Relaxed structures from a DFT study of interstitial B at the coherent twin boundary on (112) in Nb (Im-3m)

They can include metastable forms and reference structures, such as a clean host or a free molecule. Learned potentials proposed many of the starting structures, and made any amorphous part.

A guest at one site (BNb156), relaxed in r2SCAN with the slip held:
157
Lattice="0 -9.3442 0 8.5832 4.6721 0 0 0 35.1298" pbc="T T T"
Nb 0.487 -6.994 0.66
Nb 3.347 -6.994 0.658
Nb 0.488 -2.322 0.658
Nb 3.35 -2.323 0.657
Nb 6.21 -2.322 0.658
Nb 6.209 2.35 0.658
Nb 2.402 -4.65 1.998
Nb 5.265 -4.651 1.999
Nb 8.125 -4.651 2
Nb 2.402 0.02 1.999
Nb 5.263 0.021 1.999
Nb 8.124 0.022 1.999
Nb 1.451 -6.983 3.349
Nb 4.312 -6.983 3.348
Nb 1.452 -2.312 3.348
Nb 4.313 -2.312 3.348
Nb 7.173 -2.311 3.35
Nb 7.173 2.361 3.349
Nb 0.501 -4.646 4.698
Nb 3.364 -4.646 4.697
Nb 6.225 -4.646 4.699
Nb 0.503 0.025 4.699
Nb 3.364 0.023 4.697
Nb 6.223 0.024 4.698
Nb 2.394 -6.984 6.036
Nb 2.393 -2.314 6.038
Nb 5.256 -2.315 6.04
Nb 8.117 -2.313 6.039
Nb 5.255 2.36 6.036
Nb 8.113 2.359 6.037
Nb 1.457 -4.654 7.361
Nb 4.318 -4.652 7.362
Nb 7.178 -4.651 7.363
Nb 1.457 0.017 7.361
Nb 4.317 0.013 7.36
Nb 7.177 0.014 7.362
Nb 0.63 -7.001 8.734
Nb 3.491 -6.998 8.731
Nb 0.622 -2.329 8.73
Nb 3.482 -2.33 8.736
Nb 6.349 -2.329 8.741
Nb 6.35 2.345 8.729
Nb 2.089 -4.673 10.089
Nb 4.95 -4.668 10.095
Nb 7.813 -4.673 10.097
Nb 2.088 0.001 10.089
Nb 4.951 0.001 10.084
Nb 7.814 -0.005 10.093
Nb 0.071 -7.014 11.481
Nb 2.927 -7.005 11.468
Nb 0.066 -2.341 11.472
Nb 2.928 -2.332 11.482
Nb 5.795 -2.339 11.481
Nb 5.788 2.337 11.459
Nb 0.996 -4.663 12.793
Nb 3.871 -4.658 12.798
Nb 6.747 -4.674 12.799
Nb 1.017 0.01 12.792
Nb 3.867 0.026 12.784
Nb 6.72 0.008 12.786
Nb 1.951 -6.969 14.144
Nb 1.987 -2.286 14.124
Nb 4.864 -2.297 14.122
Nb 4.809 2.369 14.123
Nb 7.69 2.353 14.116
Nb 7.708 -2.303 14.159
Nb 2.928 -4.589 15.423
Nb 0.067 -9.299 15.503
Nb 0.025 -4.58 15.479
Nb 5.785 -4.622 15.486
Nb 2.896 0.114 15.487
Nb 5.725 0.081 15.483
Nb 1.01 -2.179 16.805
Nb 3.907 -2.204 16.825
Nb 6.655 2.463 16.806
Nb 3.762 -6.877 16.867
Nb 6.693 -2.274 16.866
Nb 0.901 -6.838 16.967
Nb 2.1 -4.331 18.065
Nb 7.456 0.183 18.114
Nb 7.592 -4.727 18.217
Nb 4.824 -4.638 18.223
Nb 1.885 0.111 18.244
Nb 4.662 0.137 18.224
B 0.505 -5.488 18.978
Nb 2.656 -6.881 19.562
Nb 0.002 -2.331 19.575
Nb 5.61 -2.343 19.596
Nb 2.909 -2.241 19.6
Nb 5.661 2.325 19.576
Nb 8.276 -2.62 19.769
Nb 3.779 -4.708 20.95
Nb 6.666 -0.041 20.923
Nb 6.621 -4.806 20.99
Nb 0.95 -4.649 20.983
Nb 0.945 -0.116 21.006
Nb 3.804 -0.001 20.954
Nb 1.871 -7.072 22.314
Nb 1.938 -2.358 22.343
Nb 4.766 -2.42 22.326
Nb 7.626 2.233 22.314
Nb 4.741 2.261 22.287
Nb 7.578 -2.434 22.397
Nb 5.75 -0.073 23.633
Nb 5.732 -4.795 23.666
Nb 0.028 -4.736 23.687
Nb 2.881 -4.749 23.663
Nb 0.022 -0.11 23.672
Nb 2.899 -0.07 23.66
Nb 1 -7.088 24.976
Nb 3.849 -7.099 24.966
Nb 0.997 -2.408 24.996
Nb 3.86 -2.418 24.982
Nb 6.718 -2.425 24.972
Nb 6.708 2.24 24.987
Nb 4.718 -4.748 26.347
Nb 1.858 -4.738 26.357
Nb 7.577 -4.749 26.356
Nb 1.848 -0.067 26.365
Nb 4.706 -0.069 26.351
Nb 7.576 -0.065 26.355
Nb 0.416 -7.059 27.716
Nb 3.269 -7.064 27.719
Nb 0.395 -2.392 27.719
Nb 3.267 -2.392 27.707
Nb 6.138 -2.39 27.704
Nb 6.117 2.279 27.721
Nb 2.412 -4.709 29.093
Nb 5.276 -4.702 29.089
Nb 8.136 -4.705 29.094
Nb 2.414 -0.037 29.095
Nb 5.275 -0.041 29.092
Nb 8.134 -0.039 29.096
Nb 1.469 -7.032 30.415
Nb 1.465 -2.36 30.411
Nb 4.328 -2.36 30.404
Nb 7.19 -2.359 30.407
Nb 4.329 2.312 30.415
Nb 7.188 2.313 30.415
Nb 3.352 -4.686 31.747
Nb 6.212 -4.685 31.747
Nb 3.35 -0.016 31.749
Nb 6.211 -0.015 31.749
Nb 0.49 -4.686 31.751
Nb 0.49 -0.014 31.75
Nb 2.389 -7.014 33.098
Nb 2.391 -2.343 33.096
Nb 5.251 -2.343 33.095
Nb 8.111 -2.342 33.099
Nb 5.25 2.33 33.098
Nb 8.112 2.33 33.098
Nb 1.433 -4.669 34.447
Nb 4.294 -4.669 34.446
Nb 7.155 -4.668 34.447
Nb 1.432 0.004 34.447
Nb 4.293 0.003 34.447
Nb 7.154 0.004 34.448
